Relaxed structures from a DFT study of these cases:
- an O vacancy with added 2 H near the interface of amorphous Al2O3 on amorphous InGaZn4O7
- an O vacancy near the interface of amorphous Al2O3 on amorphous InGaZn4O7

They can include metastable forms and reference structures, such as a clean host or a free molecule. Learned potentials proposed many of the starting structures, and made any amorphous part.

A periodic cell (Al52Ga11H2In11O154Zn44), relaxed in r2SCAN:
274
Lattice="11 0 0 0 11 0 0 0 25.5228" pbc="T T T"
Al 3.613 1.343 0.021
Zn 3.548 4.387 0.043
O 5.493 3.873 0.149
Zn 0.55 1.329 0.204
O 8.558 7.752 0.172
Al 10.679 4.571 0.356
Zn 2.235 6.964 0.401
Zn 5.084 8.616 0.394
Ga 6.639 0.489 0.496
Zn 10.508 7.886 0.454
O 7.001 9.72 0.592
In 7.557 5.811 0.672
O 3.201 8.842 0.786
Zn 8.604 2.303 1.416
O 2.997 5.588 1.449
O 5.998 7.194 1.449
O 3.943 1.855 1.679
O 10.409 1.549 1.814
O 7.724 3.973 2.047
O 6.86 1.355 2.1
O 10.852 4.46 2.147
O 0.885 7.586 2.099
In 7.747 8.444 2.142
In 5.668 3.18 2.245
Zn 4.47 6.479 2.417
O 8.672 6.576 2.535
Zn 1.37 5.668 2.613
Zn 2.382 8.884 2.626
Zn 10.691 10.892 2.767
Ga 3.058 0.951 3.039
O 9.545 9.344 2.992
O 1.667 10.672 3.008
Zn 0.33 2.754 3.179
O 4.855 4.834 3.381
Zn 10.521 7.683 3.536
In 8.953 4.802 3.606
O 3.8 7.892 3.63
O 6.979 9.591 3.696
Zn 6.317 0.549 3.791
O 2.156 2.4 3.824
O 4.384 10.922 3.801
O 5.417 2.394 4.338
Zn 5.242 8.975 4.418
O 1.959 5.465 4.49
Ga 8.688 10.046 4.646
O 10.179 3.341 4.716
In 3.409 3.825 4.75
O 10.317 0.179 4.793
Zn 5.788 5.715 4.84
O 0.975 8.431 4.861
O 9.933 6.371 5.022
Zn 2.619 7.296 5.094
Zn 1.13 10.395 5.053
O 7.59 4.963 5.26
O 7.691 0.499 5.378
O 6.392 7.369 5.547
Zn 4.338 0.576 5.673
In 0.345 4.836 5.774
Zn 9.469 1.647 5.891
Ga 8.184 6.884 5.891
O 8.923 8.719 5.922
In 6.546 3.102 5.955
O 2.481 0.241 6.19
O 4.838 4.497 6.169
O 5.082 9.79 6.205
O 1.893 3.575 6.634
In 10.82 8.053 6.601
O 3.323 7.707 6.854
Zn 6.681 10.758 6.913
Zn 1.491 1.654 6.95
O 5.474 1.484 7.104
O 8.171 2.586 7.167
Zn 5.372 8.125 7.156
O 0.584 6.223 7.432
Zn 2.887 9.616 7.403
O 10.692 1.507 7.596
O 8.71 6.852 7.739
O 0.89 9.434 7.668
Zn 4.662 5.146 7.938
Zn 2.308 6.856 8.241
Ga 1.965 3.816 8.492
O 5.627 6.747 8.493
O 6.772 9.603 8.473
Zn 4.209 1.19 8.568
Zn 9.7 2.917 8.552
Zn 0.091 10.876 8.65
Zn 6.952 2.222 8.677
O 6.076 4.05 8.802
Zn 7.369 5.747 8.837
O 2.56 2.121 8.936
Zn 10.253 5.747 8.898
O 3.907 10.286 8.979
O 3.107 5.12 9.112
In 8.456 8.542 9.091
O 0.391 4.029 9.403
O 8.768 4.518 9.366
O 9.531 10.203 9.719
H 6.032 4.136 9.782
O 2.448 7.659 9.943
O 5.662 1.415 9.962
O 8.509 2.079 10.063
Zn 5.709 10.313 10.08
O 10.414 7.165 10.241
Zn 5.598 7.572 10.19
O 1.184 10.973 10.302
O 7.513 7.165 10.42
In 2.846 9.601 10.713
Ga 8.544 0.413 10.831
In 2.146 1.698 11.012
Ga 8.385 3.71 11.103
Zn 3.226 5.007 11.094
Ga 1.053 7.278 11.051
O 4.757 8.756 11.336
Ga 5.405 2.441 11.448
O 6.54 3.968 11.408
Zn 0.345 4.401 11.354
Zn 10.779 10.022 11.428
O 7.138 10.432 11.39
O 3.727 3.224 11.578
Zn 8.961 6.982 11.734
O 3.53 0.317 11.821
O 9.57 4.971 11.85
O 1.178 8.816 12.047
O 1.685 5.77 12.052
O 9.751 0.455 12.207
O 0.718 2.691 12.172
H 5.037 6.114 12.339
O 9.39 8.671 12.657
O 8.425 2.671 12.87
Zn 6.44 5.353 12.86
Zn 4.814 7.755 13.03
Zn 7.747 9.621 13.03
Ga 10.166 2.016 13.146
O 5.633 1.631 13.171
Al 4.122 0.519 13.444
O 7.997 6.256 13.626
Zn 0.003 8.592 13.694
Zn 9.662 5.294 13.798
O 3.045 7.505 13.86
Al 1.995 6.068 14.04
Ga 7.118 2.438 14.136
Zn 4.299 3.255 14.082
O 6.355 8.335 14.13
Zn 1.565 2.687 14.153
O 2.718 4.427 14.228
O 0.211 6.675 14.215
O 3.179 1.651 14.298
O 4.237 9.974 14.349
O 0.2 1.242 14.408
O 10.49 3.72 14.399
O 6.182 4.082 14.357
O 7.211 10.653 14.618
O 1.255 9.613 14.825
Al 2.873 8.899 14.934
Al 7.587 7.329 15
Al 5.796 9.772 15.279
Al 0.38 10.991 15.545
O 7.812 1.9 15.769
O 9.085 7.806 15.85
O 9.722 10.412 15.948
Al 8.144 0.191 15.982
O 4.335 5.693 16.009
O 1.797 6.008 15.971
Al 0.157 6.723 16.049
Al 10.744 3.766 16.119
Al 2.944 4.441 16.149
Al 5.889 4.781 16.08
O 4.58 3.243 16.159
O 6.813 6.381 16.239
O 1.482 3.251 16.256
O 5.324 0.156 16.568
O 10.097 5.411 16.59
O 3.196 8.4 16.584
O 6.414 8.911 16.711
O 7.391 4.156 16.993
Al 9.744 8.97 16.981
O 0.911 0.524 17.053
Al 4.829 1.782 17.114
O 0.344 8.198 17.07
O 9.844 2.853 17.256
Al 3.518 6.49 17.42
Al 1.611 1.99 17.534
Al 7.953 2.527 17.544
Al 8.545 5.368 17.553
O 7.746 0.041 17.728
Al 6.424 7.464 17.81
Al 1.936 8.655 17.831
O 3.279 1.531 17.945
O 3.052 4.729 17.93
Al 6.092 10.259 17.999
O 6.158 2.334 18.205
O 5.033 6.54 18.436
O 7.786 6.606 18.576
O 2.427 7.2 18.63
O 9.472 9.431 18.674
O 2.227 10.037 18.842
O 1.088 2.935 18.926
O 8.772 1.912 19.121
Al 10.193 3.074 19.115
O 9.171 4.578 19.1
O 5.964 8.819 19.077
O 5.095 0.141 19.342
Al 8.943 0.148 19.256
Al 3.333 0.345 19.266
Al 2.504 4.183 19.493
Al 5.74 3.089 19.727
O 3.939 3.097 20.1
O 6.456 4.684 20.055
O 1.126 5.296 20.066
Al 5.191 5.92 20.087
O 0.726 8.411 20.143
Al 9.999 8.5 20.069
Al 8.183 5.621 20.165
O 10.672 0.255 20.26
Al 2.018 6.96 20.338
Al 1.18 10.142 20.428
O 9.343 6.986 20.475
O 3.564 5.572 20.632
Al 5.031 8.635 20.576
O 7.749 10.793 20.557
O 2.442 0.419 20.799
Al 6.106 0.342 20.897
O 10.525 3.033 20.948
O 3.301 8.33 20.981
O 5.904 2.07 21.158
O 5.855 7.151 21.188
Al 0.562 4.369 21.427
O 9.519 9.184 21.647
Al 10.737 1.431 21.673
O 5.29 9.97 21.669
Al 4.248 2.626 21.85
O 2.181 3.759 22.036
O 8.365 5.545 22.032
O 1.825 6.636 22.143
Al 9.027 7.293 22.199
Al 8.402 10.474 22.232
O 0.942 10.065 22.367
O 9.224 1.123 22.517
Al 3.279 5.33 22.511
Al 2.34 0.314 22.596
O 3.956 1.139 22.771
O 4.709 4.084 22.803
Al 2.967 8.061 22.758
O 1.058 1.616 22.932
O 6.827 0.318 22.978
O 10.781 4.811 22.968
O 7.627 7.94 23.006
Al 5.971 7.214 23.09
O 4.208 6.821 23.156
Al 8.95 4.576 23.35
O 10.433 7.488 23.284
O 7.544 3.377 23.391
Al 10.611 9.304 23.39
Al 5.058 10.545 23.394
Al 7.889 1.658 23.543
O 3.251 9.832 23.488
Al 0.818 6.352 23.672
Al 1.634 3.262 23.771
O 8.957 9.945 23.9
Al 6.03 4.214 23.996
O 2.271 5.084 24.086
O 5.749 8.858 24.105
O 6.531 5.876 24.211
O 1.939 7.851 24.239
Al 7.697 8.882 24.566
O 3.02 2.734 24.739
Al 2.114 9.558 25.017
O 5.042 0.4 25.075
O 0.394 3.158 25.107
O 9.072 4.725 25.129
O 0.291 9.522 25.099
O 8.008 1.467 25.265
O 0.34 6.138 25.438
O 2.167 0.318 25.471

A periodic cell (Al52Ga11H2In11O154Zn44, charge +4), relaxed in r2SCAN:
274
Lattice="11 0 0 0 11 0 0 0 25.5228" pbc="T T T"
O 2.2 0.31 0.032
Al 3.636 1.343 0.029
Zn 3.599 4.372 0.046
Zn 0.56 1.314 0.15
O 5.546 3.911 0.16
Zn 2.384 6.87 0.236
O 8.575 7.746 0.208
Al 10.697 4.585 0.364
Zn 10.551 7.895 0.421
Zn 5.112 8.645 0.388
Ga 6.679 0.499 0.484
In 7.554 5.829 0.636
O 7.018 9.729 0.611
O 3.226 8.797 0.775
Zn 8.633 2.341 1.37
O 3.013 5.581 1.455
O 6.029 7.199 1.47
O 3.96 1.876 1.696
O 10.427 1.573 1.813
O 6.895 1.372 2.098
O 7.751 4.005 2.051
O 0.842 7.606 2.134
In 7.75 8.459 2.143
In 5.706 3.179 2.2
O 10.84 4.477 2.175
Zn 4.475 6.502 2.378
Zn 1.358 5.727 2.535
Zn 2.344 8.865 2.547
O 8.72 6.642 2.659
Zn 10.66 10.9 2.715
Ga 3.045 0.94 2.999
O 9.52 9.384 3.016
O 1.651 10.667 2.994
Zn 0.335 2.761 3.153
O 4.867 4.834 3.328
Zn 10.436 7.661 3.49
In 8.963 4.802 3.599
O 3.778 7.894 3.604
O 6.958 9.605 3.7
Zn 6.295 0.556 3.753
O 2.148 2.376 3.84
O 4.358 10.934 3.819
O 5.409 2.402 4.298
Zn 5.204 9.005 4.329
O 1.957 5.44 4.45
In 3.434 3.818 4.622
Ga 8.669 10.051 4.645
O 10.191 3.351 4.732
O 10.298 0.197 4.801
Zn 5.816 5.667 4.768
O 0.926 8.418 4.864
Zn 2.569 7.296 5.011
Zn 1.099 10.376 4.957
O 9.922 6.353 5.098
O 7.586 4.904 5.261
O 7.665 0.509 5.379
O 6.397 7.314 5.478
Zn 4.282 0.498 5.693
In 0.359 4.84 5.722
Zn 9.419 1.63 5.884
In 6.512 3.061 5.921
Ga 8.166 6.863 5.882
O 8.881 8.714 5.938
O 4.79 4.461 6.107
O 2.407 0.185 6.187
O 5.083 9.733 6.177
O 1.779 3.524 6.625
In 10.782 8.023 6.567
O 3.228 7.685 6.804
Zn 1.385 1.607 6.859
Zn 6.659 10.709 6.87
Zn 5.243 8.001 6.971
O 5.406 1.462 7.089
O 8.109 2.568 7.173
O 0.523 6.172 7.416
Zn 2.759 9.571 7.382
O 10.625 1.472 7.61
O 8.662 6.828 7.755
O 0.791 9.342 7.766
Zn 4.589 5.049 7.882
Zn 2.245 6.801 8.188
O 5.6 6.674 8.337
Zn 4.12 1.211 8.54
Ga 1.857 3.741 8.465
O 6.811 9.695 8.506
Zn 9.623 2.861 8.56
Zn 6.866 2.186 8.65
Zn 0.006 10.848 8.659
O 6.004 4.019 8.805
Zn 7.317 5.695 8.817
O 2.451 2.065 8.946
Zn 10.182 5.72 8.88
O 3.815 10.294 8.901
O 3.022 5.058 9.029
In 8.411 8.505 9.081
O 0.297 4.018 9.378
O 8.698 4.464 9.361
H 5.932 4.125 9.776
O 9.459 10.159 9.762
O 2.41 7.612 9.886
O 5.596 1.4 9.966
Zn 5.499 7.546 9.957
Zn 5.656 10.361 9.963
O 8.412 2.006 10.079
O 10.33 7.145 10.236
O 1.07 10.93 10.34
O 7.416 7.18 10.428
In 2.773 9.589 10.605
Ga 8.422 0.331 10.823
In 2.07 1.646 11.04
Zn 3.01 4.872 10.992
Ga 0.995 7.239 10.98
Ga 8.313 3.644 11.077
O 4.745 8.748 11.117
Zn 0.216 4.363 11.336
O 6.461 3.992 11.429
Ga 5.331 2.44 11.459
O 3.633 3.168 11.49
Zn 10.741 9.982 11.469
O 7.045 10.323 11.514
O 3.464 0.236 11.802
Zn 8.896 7.017 11.753
O 9.449 4.934 11.863
O 1.593 5.726 11.991
O 1.283 8.728 12.039
O 0.584 2.644 12.107
O 9.569 0.39 12.291
Zn 5.952 8.889 12.495
O 9.534 8.701 12.641
O 8.33 2.662 12.919
Zn 6.899 4.993 13.048
H 2.544 7.919 12.983
O 5.553 1.598 13.144
Ga 10.089 2.032 13.183
Zn 8.306 10.041 13.274
Al 4.057 0.499 13.42
O 8.07 6.338 13.634
Zn 0.12 8.578 13.73
Zn 9.726 5.296 13.812
O 2.891 7.51 13.809
Al 1.914 5.969 14.098
Ga 7.075 2.199 14.235
Zn 1.512 2.666 14.196
Zn 4.288 3.195 14.203
O 2.701 4.38 14.201
O 0.183 6.658 14.183
O 6.681 8.598 14.152
O 0.175 1.176 14.338
O 3.111 1.617 14.267
O 4.353 9.958 14.314
O 10.495 3.687 14.419
O 6.185 3.954 14.449
O 7.267 10.987 14.63
O 1.362 9.646 14.8
Al 7.672 7.402 15.047
Al 2.978 8.921 14.977
Al 5.914 9.913 15.316
Al 0.417 10.985 15.537
O 7.904 2.002 15.886
O 1.73 5.968 15.936
O 9.219 7.774 15.867
O 9.731 10.391 15.91
O 4.295 5.678 15.998
Al 8.237 0.303 16.113
Al 5.891 4.822 16.126
Al 0.102 6.763 16.055
O 4.542 3.231 16.207
Al 10.756 3.774 16.162
Al 2.924 4.429 16.191
O 6.734 6.469 16.158
O 1.483 3.227 16.27
O 5.38 0.199 16.587
O 10.105 5.409 16.593
O 3.262 8.373 16.588
O 6.59 8.996 16.693
O 0.891 0.538 17.049
Al 9.795 8.99 17.024
O 7.395 4.252 17.051
O 0.408 8.238 17.055
Al 4.847 1.807 17.2
O 9.867 2.898 17.329
Al 3.577 6.466 17.472
Al 1.615 1.979 17.578
Al 7.97 2.624 17.641
Al 8.624 5.372 17.63
O 7.793 0.091 17.805
Al 6.456 7.494 17.789
Al 1.988 8.658 17.851
O 3.286 1.521 17.972
O 3.047 4.74 17.951
Al 6.151 10.3 18.043
O 6.182 2.396 18.248
O 5.105 6.497 18.418
O 7.838 6.658 18.54
O 2.478 7.204 18.642
O 9.512 9.467 18.694
O 2.267 10.052 18.844
O 1.114 2.938 18.962
O 5.908 8.823 19.027
O 8.79 1.959 19.195
Al 10.231 3.096 19.184
O 9.204 4.607 19.164
Al 8.988 0.192 19.322
Al 3.372 0.351 19.301
O 5.145 0.187 19.354
Al 2.523 4.186 19.524
Al 5.77 3.127 19.787
O 3.964 3.117 20.127
O 6.496 4.722 20.098
O 1.148 5.303 20.082
Al 5.219 5.946 20.105
O 0.75 8.419 20.137
Al 10.021 8.528 20.093
Al 8.193 5.654 20.206
O 10.705 0.278 20.282
Al 2.034 6.967 20.348
Al 1.213 10.148 20.441
O 9.329 7.03 20.492
O 3.59 5.595 20.645
Al 5.03 8.666 20.576
O 7.771 10.789 20.584
O 2.469 0.43 20.818
Al 6.141 0.373 20.938
O 10.565 3.051 21.003
O 3.303 8.355 20.984
O 5.928 2.099 21.205
O 5.871 7.194 21.187
Al 0.596 4.394 21.46
Al 10.768 1.44 21.711
O 9.564 9.208 21.682
O 5.293 9.997 21.671
Al 4.257 2.645 21.881
O 2.21 3.777 22.076
O 8.399 5.573 22.065
O 1.836 6.64 22.154
Al 9.044 7.318 22.223
Al 8.42 10.476 22.262
O 0.977 10.069 22.38
O 9.248 1.126 22.534
Al 3.306 5.359 22.526
Al 2.369 0.322 22.609
O 3.975 1.156 22.805
O 4.726 4.11 22.825
Al 2.97 8.095 22.753
O 6.842 0.332 22.991
O 1.084 1.615 22.985
O 10.816 4.829 23.007
O 7.643 7.972 23.015
Al 5.982 7.255 23.089
O 4.217 6.863 23.17
O 10.436 7.507 23.327
O 7.574 3.402 23.4
Al 8.986 4.587 23.361
Al 10.632 9.329 23.399
Al 5.075 10.565 23.405
Al 7.905 1.68 23.533
O 3.272 9.853 23.515
Al 0.814 6.369 23.672
Al 1.657 3.275 23.797
O 8.977 9.959 23.935
Al 6.064 4.241 23.982
O 2.317 5.122 24.125
O 5.774 8.884 24.116
O 6.536 5.909 24.215
O 1.926 7.885 24.225
Al 7.721 8.89 24.58
O 3.039 2.739 24.763
Al 2.133 9.567 25.03
O 5.069 0.408 25.101
O 0.419 3.169 25.139
O 0.309 9.563 25.123
O 9.087 4.737 25.151
O 8.034 1.488 25.26
O 0.382 6.144 25.464

A periodic cell (Al52Ga11H2In11O154Zn44, charge +4), relaxed in r2SCAN:
274
Lattice="11 0 0 0 11 0 0 0 25.5228" pbc="T T T"
O 2.215 0.307 0.048
Al 3.647 1.345 0.039
Zn 3.617 4.353 0.067
Zn 0.565 1.302 0.154
O 5.556 3.885 0.154
Zn 2.422 6.837 0.181
O 8.59 7.756 0.21
Al 10.704 4.581 0.348
Zn 10.564 7.899 0.426
Zn 5.115 8.658 0.372
Ga 6.681 0.501 0.498
In 7.574 5.833 0.642
O 7.028 9.732 0.603
O 3.229 8.781 0.772
Zn 8.644 2.33 1.378
O 6.023 7.207 1.437
O 2.995 5.578 1.451
O 3.958 1.885 1.708
O 10.426 1.547 1.809
O 7.766 3.988 2.042
O 6.898 1.353 2.121
O 0.794 7.622 2.129
In 7.727 8.456 2.142
In 5.739 3.168 2.214
O 10.829 4.473 2.151
Zn 4.467 6.522 2.343
Zn 1.318 5.747 2.502
Zn 2.332 8.83 2.54
O 8.676 6.618 2.641
Zn 10.633 10.889 2.741
Ga 3.024 0.919 2.981
O 9.495 9.366 3.043
O 1.638 10.639 2.983
Zn 0.3 2.775 3.136
O 4.9 4.847 3.245
Zn 10.406 7.633 3.498
In 8.906 4.795 3.628
O 3.759 7.875 3.611
O 6.916 9.568 3.707
Zn 6.287 0.582 3.804
O 2.11 2.347 3.833
O 4.35 10.949 3.821
O 5.434 2.448 4.361
O 1.897 5.435 4.413
Zn 5.173 8.991 4.382
In 3.411 3.839 4.474
O 10.151 3.351 4.705
Zn 5.754 5.73 4.743
Ga 8.628 10 4.66
O 10.291 0.171 4.828
O 0.926 8.374 4.869
Zn 1.103 10.312 4.927
Zn 2.585 7.246 5.039
O 9.877 6.356 5.094
O 7.534 4.972 5.294
O 7.626 0.427 5.387
O 6.339 7.353 5.542
Zn 4.222 0.527 5.672
In 0.315 4.84 5.704
Zn 9.328 1.562 5.895
Ga 8.112 6.858 5.908
O 4.576 4.654 5.954
O 8.861 8.686 5.973
In 6.38 3.197 6.093
O 2.353 0.156 6.192
O 4.928 9.708 6.224
Zn 1.207 1.582 6.602
O 1.64 3.458 6.62
In 10.765 8.027 6.565
O 3.218 7.634 6.842
Zn 6.556 10.712 6.857
O 5.31 1.389 7.089
Zn 5.246 8.002 7.089
O 8.123 2.48 7.152
O 0.411 6.158 7.422
Zn 2.833 9.558 7.365
O 10.612 1.384 7.636
Zn 4.506 5.054 7.801
O 8.508 6.802 7.815
O 0.861 9.209 7.837
O 6.055 3.952 8.119
Zn 2.123 6.815 8.165
Ga 1.754 3.641 8.447
Zn 4.046 1.208 8.533
Zn 9.575 2.81 8.541
Zn 7.183 5.45 8.54
O 5.543 6.648 8.481
O 6.697 9.643 8.463
Zn 0.008 10.752 8.621
Zn 6.833 2.276 8.696
O 2.918 5.008 8.851
Zn 10.085 5.71 8.881
O 3.824 10.227 9.022
O 2.47 2.091 9.095
In 8.255 8.462 9.144
O 0.206 3.976 9.364
O 8.62 4.473 9.365
O 9.379 10.13 9.738
Zn 5.626 10.49 9.89
O 5.476 1.579 9.97
O 2.407 7.352 9.999
O 8.362 2.024 10.096
Zn 5.325 7.396 10.128
O 10.239 7.14 10.244
O 1.061 10.804 10.299
Zn 2.975 5.358 10.726
In 2.811 9.453 10.719
Ga 8.372 0.332 10.802
O 7.274 7.526 10.8
In 1.953 1.515 11.028
Ga 0.874 7.221 11.045
Ga 8.287 3.688 11.072
Zn 0.221 4.323 11.308
O 6.476 4.103 11.449
Zn 10.665 9.94 11.404
O 6.883 10.443 11.409
Ga 5.33 2.63 11.453
O 3.609 3.553 11.539
O 4.546 8.336 11.513
O 3.449 0.236 11.77
Zn 8.895 7.003 11.818
O 9.467 4.932 11.864
O 1.529 5.705 12.025
O 1.199 8.744 11.99
O 0.58 2.609 12.096
Zn 6.327 8.706 12.229
O 9.515 0.376 12.27
H 3.308 3.772 12.465
O 9.537 8.71 12.679
O 8.345 2.684 12.939
H 3.503 7.622 12.995
O 5.528 1.687 13.103
Zn 6.893 5.012 13.098
Ga 10.08 2.011 13.168
Al 4.092 0.484 13.371
Zn 8.377 10.051 13.379
O 8.102 6.321 13.677
Zn 0.178 8.591 13.706
Zn 9.76 5.28 13.812
O 3.004 7.448 13.822
Al 1.936 5.941 14.002
O 2.781 4.34 14.073
O 6.774 8.652 14.095
O 3.113 1.606 14.195
Ga 7.108 2.192 14.246
Zn 1.508 2.642 14.206
O 0.206 6.678 14.156
O 0.176 1.134 14.297
O 4.357 9.979 14.324
Zn 4.362 3.095 14.356
O 10.562 3.681 14.415
O 6.222 3.943 14.506
O 7.268 0.061 14.616
O 1.399 9.633 14.799
Al 3.016 8.899 14.943
Al 7.692 7.434 15.047
Al 5.933 9.916 15.26
Al 0.431 10.966 15.518
O 1.74 5.899 15.845
O 7.948 2.016 15.911
O 9.237 7.769 15.876
O 9.731 10.384 15.891
O 4.32 5.659 16.004
Al 0.14 6.765 16.012
Al 8.243 0.313 16.132
Al 5.934 4.846 16.149
O 6.734 6.498 16.145
O 1.539 3.215 16.248
Al 10.815 3.8 16.161
Al 2.949 4.44 16.201
O 4.553 3.222 16.279
O 5.417 0.212 16.576
O 10.151 5.425 16.589
O 3.276 8.341 16.566
O 6.603 9.004 16.655
O 0.897 0.546 17.023
O 0.441 8.23 17.03
Al 9.822 8.983 17.018
O 7.438 4.285 17.061
Al 4.887 1.789 17.253
O 9.918 2.933 17.326
Al 3.62 6.481 17.474
Al 1.643 1.97 17.571
Al 8.017 2.659 17.643
Al 8.681 5.392 17.635
O 7.814 0.066 17.815
Al 6.485 7.5 17.774
Al 2.014 8.655 17.831
O 3.045 4.769 17.95
O 3.304 1.504 17.977
Al 6.169 10.293 18.019
O 6.233 2.411 18.263
O 5.144 6.487 18.414
O 7.873 6.675 18.526
O 2.508 7.213 18.639
O 9.552 9.466 18.687
O 2.276 10.048 18.829
O 1.149 2.94 18.95
O 5.918 8.822 19.007
O 8.837 1.956 19.17
Al 10.271 3.102 19.177
O 9.232 4.611 19.168
O 5.167 0.195 19.331
Al 9.014 0.189 19.317
Al 3.389 0.333 19.299
Al 2.547 4.194 19.522
Al 5.802 3.141 19.795
O 3.993 3.13 20.116
O 6.524 4.734 20.1
O 1.167 5.303 20.077
Al 5.242 5.952 20.108
O 0.768 8.413 20.138
Al 10.041 8.527 20.093
Al 8.215 5.657 20.207
O 10.726 0.277 20.281
Al 2.054 6.97 20.343
Al 1.228 10.142 20.439
O 9.346 7.031 20.492
O 3.611 5.602 20.641
Al 5.049 8.671 20.57
O 7.793 10.798 20.579
O 2.49 0.417 20.812
Al 6.162 0.38 20.925
O 10.595 3.049 20.994
O 3.321 8.36 20.979
O 5.946 2.103 21.202
O 5.89 7.204 21.186
Al 0.618 4.397 21.459
Al 10.786 1.44 21.709
O 9.575 9.211 21.675
O 5.306 10.01 21.655
Al 4.273 2.651 21.877
O 2.231 3.778 22.074
O 8.411 5.577 22.061
O 1.852 6.638 22.148
Al 9.054 7.322 22.222
Al 8.436 10.483 22.259
O 0.993 10.067 22.373
O 9.264 1.134 22.535
Al 3.324 5.361 22.527
Al 2.387 0.32 22.604
Al 2.983 8.101 22.747
O 3.992 1.159 22.794
O 4.744 4.114 22.818
O 6.857 0.335 22.985
O 1.105 1.613 22.976
O 10.829 4.831 22.998
O 7.657 7.971 23.02
Al 5.996 7.257 23.094
O 4.23 6.87 23.168
O 10.448 7.512 23.318
O 7.587 3.401 23.395
Al 8.994 4.587 23.355
Al 10.647 9.332 23.397
Al 5.091 10.574 23.397
Al 7.919 1.681 23.539
O 3.286 9.859 23.513
Al 0.819 6.372 23.662
Al 1.673 3.27 23.796
O 8.992 9.964 23.929
Al 6.076 4.238 23.987
O 2.337 5.124 24.125
O 5.785 8.894 24.103
O 6.545 5.907 24.218
O 1.933 7.892 24.211
Al 7.738 8.896 24.581
O 3.052 2.734 24.761
Al 2.144 9.567 25.032
O 5.076 0.411 25.102
O 0.426 3.159 25.128
O 9.096 4.742 25.139
O 0.321 9.571 25.115
O 8.033 1.489 25.267
O 0.394 6.143 25.451
